Relaxed structures: Fm-3m Pt(100) on Pnnm CrB4(100)

4 cells of Pt(100) on 2 of CrB4(100), with [01-1] along [010]; the film is strained by +2.2% and −2.1% in the plane and −0.2% along its normal. The learned potential PET-MAD placed the film on the substrate, for up to three pairs of terminations. DFT then relaxed up to 6 Å on each side of the interface, with the rest of the substrate held and the rest of the film rigid, and the same atoms of each slab alone.

The interface (40 B, 10 Cr and 24 Pt atoms), relaxed in r2SCAN+rVV10:
74
Lattice="0 5.4516 0 -5.6903 0 0 0 0 35.84" pbc="T T F"
B -4.268 4.138 6.668
B -1.423 4.138 6.668
B -2.847 3.291 6.951
B -0.002 3.291 6.951
Cr -2.846 5.406 7.486
Cr -0.001 5.406 7.486
B -2.845 2.039 8.269
B 0 2.039 8.269
B -4.267 1.048 8.709
B -1.422 1.048 8.709
B -5.689 3.728 8.664
B -2.844 3.728 8.664
B -4.269 4.769 9.121
B -1.424 4.769 9.121
Cr -4.269 2.729 9.943
Cr -1.424 2.729 9.943
B -4.268 0.719 10.632
B -1.422 0.719 10.632
B -4.267 4.478 10.96
B -1.422 4.478 10.96
B -2.845 1.744 11.182
B 0 1.744 11.182
B -2.845 3.443 11.475
B 0 3.443 11.475
Cr -2.845 0 12.243
Cr 0 0 12.243
B -2.845 2.009 13.011
B 0 2.009 13.011
B -2.845 3.712 13.316
B 0 3.712 13.316
B -4.268 0.972 13.541
B -1.423 0.972 13.541
B -4.268 4.725 13.842
B -1.423 4.725 13.842
Cr -4.268 2.721 14.561
Cr -1.422 2.721 14.561
B -4.267 0.702 15.371
B -1.422 0.702 15.371
B -4.267 4.426 15.766
B -1.422 4.426 15.766
B -2.845 1.741 15.869
B 0.001 1.741 15.869
B -2.845 3.415 16.187
B 0 3.415 16.187
Cr -5.689 0.04 16.951
Cr -2.844 0.04 16.951
B -5.689 2.219 17.613
B -2.844 2.219 17.613
B -4.267 1.158 17.955
B -1.421 1.157 17.955
Pt -4.267 2.658 19.302
Pt -1.422 2.658 19.302
Pt -4.266 5.245 19.441
Pt -1.421 5.245 19.441
Pt -5.689 1.155 21.44
Pt -2.844 1.156 21.44
Pt -5.689 3.857 21.408
Pt -2.844 3.857 21.408
Pt -4.267 2.494 23.39
Pt -1.422 2.494 23.39
Pt -4.267 5.216 23.396
Pt -1.422 5.216 23.396
Pt -5.689 1.131 25.346
Pt -2.844 1.131 25.346
Pt -5.689 3.857 25.346
Pt -2.844 3.857 25.346
Pt -4.265 2.493 27.302
Pt -1.42 2.493 27.302
Pt -4.265 5.219 27.302
Pt -1.42 5.219 27.302
Pt -5.687 1.133 29.21
Pt -2.842 1.133 29.21
Pt -5.687 3.858 29.21
Pt -2.842 3.858 29.21

The slab of Pnnm CrB4(100) alone (40 B and 10 Cr atoms), relaxed in r2SCAN+rVV10:
50
Lattice="0 5.4516 0 -5.6903 0 0 0 0 25.6" pbc="T T F"
B -4.268 4.138 7.236
B -1.423 4.138 7.236
B -2.847 3.291 7.519
B -0.002 3.291 7.519
Cr -2.846 5.406 8.054
Cr -0.001 5.406 8.054
B -2.845 2.039 8.838
B 0 2.039 8.838
B -5.689 3.728 9.233
B -2.844 3.728 9.233
B -4.267 1.048 9.277
B -1.422 1.048 9.277
B -4.269 4.769 9.689
B -1.424 4.769 9.689
Cr -4.269 2.729 10.511
Cr -1.424 2.729 10.511
B -4.268 0.719 11.2
B -1.422 0.719 11.2
B -4.267 4.478 11.528
B -1.422 4.478 11.528
B -2.845 1.744 11.75
B 0 1.744 11.75
B -2.845 3.443 12.043
B 0 3.443 12.043
Cr -2.845 0 12.811
Cr 0 0 12.811
B -2.845 2.009 13.579
B 0 2.009 13.579
B -2.845 3.713 13.878
B 0 3.713 13.878
B -4.268 0.975 14.091
B -1.423 0.975 14.091
B -4.268 4.735 14.416
B -1.423 4.735 14.416
Cr -4.268 2.723 15.145
Cr -1.423 2.723 15.145
B -4.268 0.677 15.923
B -1.422 0.677 15.923
B -4.268 4.42 16.334
B -1.422 4.42 16.334
B -2.845 1.735 16.377
B 0 1.735 16.377
B -2.845 3.426 16.762
B 0 3.426 16.762
Cr -2.845 0.085 17.556
Cr 0 0.085 17.556
B -2.845 2.16 18.099
B 0 2.16 18.099
B -4.268 1.345 18.388
B -1.422 1.345 18.387

The strained slab of Fm-3m Pt(100) alone (24 Pt atoms), relaxed in r2SCAN+rVV10:
24
Lattice="0 5.4516 0 -5.6903 0 0 0 0 23.04" pbc="T T F"
Pt -4.264 2.418 6.684
Pt -1.419 2.418 6.683
Pt -4.264 5.144 6.683
Pt -1.419 5.144 6.683
Pt -5.686 1.054 8.595
Pt -2.841 1.054 8.595
Pt -5.686 3.78 8.595
Pt -2.841 3.78 8.595
Pt -4.264 2.416 10.538
Pt -1.419 2.416 10.538
Pt -4.264 5.142 10.538
Pt -1.419 5.142 10.538
Pt -5.687 1.052 12.495
Pt -2.841 1.052 12.495
Pt -5.687 3.778 12.495
Pt -2.841 3.778 12.495
Pt -4.263 2.414 14.45
Pt -1.418 2.414 14.45
Pt -4.263 5.14 14.45
Pt -1.418 5.14 14.45
Pt -5.685 1.053 16.358
Pt -2.84 1.053 16.358
Pt -5.685 3.779 16.358
Pt -2.84 3.779 16.358

The interface (40 B, 10 Cr and 24 Pt atoms), relaxed in r2SCAN+rVV10:
74
Lattice="0 5.4516 0 -5.6903 0 0 0 0 35.84" pbc="T T F"
Cr -4.265 2.754 6.747
Cr -1.42 2.754 6.747
B -4.267 0.821 7.602
B -1.422 0.821 7.602
B -4.268 4.541 7.706
B -1.423 4.541 7.706
B -5.688 1.781 7.892
B -2.843 1.781 7.892
B -5.688 3.563 8.133
B -2.843 3.563 8.133
Cr -2.845 0.028 9.082
Cr 0 0.028 9.082
B -5.689 1.976 9.902
B -2.844 1.976 9.902
B -2.845 3.682 10.053
B 0.001 3.682 10.053
B -4.266 0.978 10.354
B -1.421 0.978 10.354
B -4.269 4.711 10.628
B -1.423 4.711 10.628
Cr -4.268 2.726 11.407
Cr -1.423 2.726 11.407
B -4.268 0.717 12.175
B -1.423 0.717 12.175
B -4.268 4.47 12.468
B -1.423 4.47 12.468
B -2.845 1.744 12.699
B 0 1.744 12.699
B -2.845 3.443 12.992
B 0 3.443 12.992
Cr -2.845 0.006 13.795
Cr 0 0.006 13.795
B -2.845 2.027 14.517
B 0 2.027 14.517
B -2.845 3.723 14.829
B 0 3.723 14.829
B -4.268 1.002 14.997
B -1.423 1.002 14.997
B -4.268 4.743 15.372
B -1.423 4.743 15.372
Cr -4.268 2.684 16.143
Cr -1.422 2.684 16.143
B -4.268 0.71 16.832
B -1.422 0.71 16.832
B -4.267 4.44 17.194
B -1.423 4.44 17.194
B -2.845 1.686 17.467
B 0 1.687 17.467
B -2.845 3.381 17.617
B 0 3.382 17.617
Pt -2.845 5.296 18.616
Pt 0 5.297 18.615
Pt -2.846 2.491 19.504
Pt -0.001 2.49 19.504
Pt -4.269 0.924 21.282
Pt -1.424 0.924 21.283
Pt -4.269 3.744 21.402
Pt -1.424 3.744 21.402
Pt -2.847 2.333 23.313
Pt -0.001 2.333 23.314
Pt -2.847 5.084 23.306
Pt -0.002 5.084 23.306
Pt -4.269 0.994 25.262
Pt -1.424 0.994 25.262
Pt -4.269 3.72 25.262
Pt -1.424 3.72 25.262
Pt -2.845 2.357 27.217
Pt 0 2.357 27.217
Pt -2.845 5.082 27.217
Pt 0 5.082 27.217
Pt -4.267 0.996 29.126
Pt -1.422 0.996 29.126
Pt -4.267 3.722 29.126
Pt -1.422 3.722 29.126

The slab of Pnnm CrB4(100) alone (40 B and 10 Cr atoms), relaxed in r2SCAN+rVV10:
50
Lattice="0 5.4516 0 -5.6903 0 0 0 0 24" pbc="T T F"
Cr -4.265 2.754 6.689
Cr -1.42 2.754 6.689
B -4.267 0.821 7.543
B -1.422 0.821 7.543
B -4.268 4.541 7.647
B -1.423 4.541 7.647
B -5.688 1.781 7.834
B -2.843 1.781 7.834
B -5.688 3.563 8.074
B -2.843 3.563 8.074
Cr -2.845 0.028 9.023
Cr 0 0.028 9.023
B -5.689 1.976 9.844
B -2.844 1.976 9.844
B -2.845 3.682 9.995
B 0.001 3.682 9.995
B -4.266 0.978 10.295
B -1.421 0.978 10.295
B -4.269 4.711 10.569
B -1.423 4.711 10.569
Cr -4.268 2.726 11.348
Cr -1.423 2.726 11.348
B -4.268 0.717 12.116
B -1.423 0.717 12.116
B -4.268 4.47 12.409
B -1.423 4.47 12.409
B -2.845 1.744 12.641
B 0 1.744 12.641
B -2.845 3.443 12.934
B 0 3.443 12.934
Cr -2.845 0.008 13.717
Cr 0 0.008 13.717
B -2.845 2.009 14.465
B 0 2.009 14.465
B -2.845 3.729 14.784
B 0 3.729 14.784
B -4.268 0.977 14.977
B -1.423 0.977 14.977
B -4.268 4.752 15.295
B -1.423 4.752 15.295
Cr -4.268 2.712 16.141
Cr -1.423 2.712 16.141
B -4.268 0.646 16.81
B -1.423 0.646 16.81
B -2.846 1.551 17.024
B -0.001 1.551 17.024
B -2.846 3.595 17.324
B -0.001 3.595 17.324
B -4.269 4.484 17.294
B -1.423 4.484 17.294

The interface (40 B, 10 Cr and 24 Pt atoms), relaxed in r2SCAN+rVV10:
74
Lattice="0 5.4516 0 -5.6903 0 0 0 0 35.84" pbc="T T F"
B -4.27 0.831 6.876
B -1.425 0.831 6.876
B -2.849 1.748 6.958
B -0.003 1.748 6.958
B -4.27 4.333 7.135
B -1.425 4.333 7.135
B -2.849 3.399 7.372
B -0.004 3.399 7.372
Cr -2.846 5.439 8.104
Cr -0.001 5.439 8.104
B -2.845 2.029 8.886
B 0 2.029 8.886
B -5.689 3.711 9.231
B -2.844 3.711 9.231
B -4.268 0.999 9.435
B -1.423 0.999 9.435
B -4.269 4.73 9.749
B -1.424 4.73 9.749
Cr -4.269 2.728 10.499
Cr -1.424 2.728 10.499
B -4.268 0.717 11.269
B -1.423 0.717 11.269
B -4.268 4.47 11.562
B -1.423 4.47 11.562
B -2.845 1.744 11.793
B 0 1.744 11.793
B -2.845 3.443 12.086
B 0 3.443 12.086
Cr -2.845 0 12.854
Cr 0 0 12.854
B -2.845 2.003 13.629
B 0 2.003 13.629
B -2.845 3.708 13.922
B 0 3.708 13.922
B -4.268 0.977 14.176
B -1.423 0.977 14.176
B -4.268 4.724 14.416
B -1.423 4.724 14.417
Cr -4.268 2.735 15.202
Cr -1.423 2.735 15.202
B -4.268 0.765 16.024
B -1.423 0.765 16.024
B -4.268 4.494 16.299
B -1.423 4.494 16.299
B -2.845 1.762 16.538
B 0 1.762 16.538
B -2.845 3.532 16.669
B 0 3.532 16.669
Cr -2.846 0.004 17.529
Cr 0 0.004 17.529
Pt -4.268 1.353 19.222
Pt -1.423 1.354 19.22
Pt -4.268 4.024 19.2
Pt -1.423 4.024 19.199
Pt -2.845 2.71 21.216
Pt -0.001 2.71 21.216
Pt -2.845 5.43 21.212
Pt -0.001 5.43 21.212
Pt -4.268 1.348 23.172
Pt -1.423 1.348 23.172
Pt -4.268 4.082 23.174
Pt -1.423 4.082 23.173
Pt -2.845 2.716 25.124
Pt 0 2.716 25.124
Pt -2.845 5.442 25.124
Pt 0 5.442 25.124
Pt -4.267 1.353 27.079
Pt -1.421 1.353 27.079
Pt -4.267 4.078 27.079
Pt -1.421 4.078 27.079
Pt -5.689 2.718 28.988
Pt -2.843 2.718 28.988
Pt -5.689 5.444 28.988
Pt -2.843 5.444 28.988

The slab of Pnnm CrB4(100) alone (40 B and 10 Cr atoms), relaxed in r2SCAN+rVV10:
50
Lattice="0 5.4516 0 -5.6903 0 0 0 0 24" pbc="T T F"
B -4.27 0.831 6.681
B -1.425 0.831 6.681
B -2.849 1.748 6.763
B -0.003 1.748 6.763
B -4.27 4.333 6.939
B -1.425 4.333 6.939
B -2.849 3.399 7.176
B -0.004 3.399 7.176
Cr -2.846 5.439 7.909
Cr -0.001 5.439 7.909
B -2.845 2.029 8.69
B 0 2.029 8.69
B -5.689 3.711 9.035
B -2.844 3.711 9.035
B -4.268 0.999 9.239
B -1.423 0.999 9.239
B -4.269 4.73 9.553
B -1.424 4.73 9.553
Cr -4.269 2.728 10.304
Cr -1.424 2.728 10.304
B -4.268 0.717 11.073
B -1.423 0.717 11.073
B -4.268 4.47 11.366
B -1.423 4.47 11.366
B -2.845 1.744 11.597
B 0 1.744 11.597
B -2.845 3.443 11.89
B 0 3.443 11.89
Cr -2.845 0 12.658
Cr 0 0 12.658
B -2.845 1.997 13.438
B 0 1.997 13.438
B -2.845 3.707 13.732
B 0 3.707 13.732
B -4.268 0.967 14.009
B -1.423 0.967 14.01
B -4.268 4.715 14.23
B -1.423 4.715 14.23
Cr -4.268 2.74 14.968
Cr -1.423 2.74 14.969
B -4.268 0.776 15.885
B -1.422 0.776 15.886
B -4.268 4.465 16.195
B -1.423 4.465 16.197
B -2.845 1.78 16.381
B 0 1.78 16.381
B -2.845 3.497 16.506
B 0 3.497 16.506
Cr -5.689 0.005 17.318
Cr -2.846 0.005 17.318
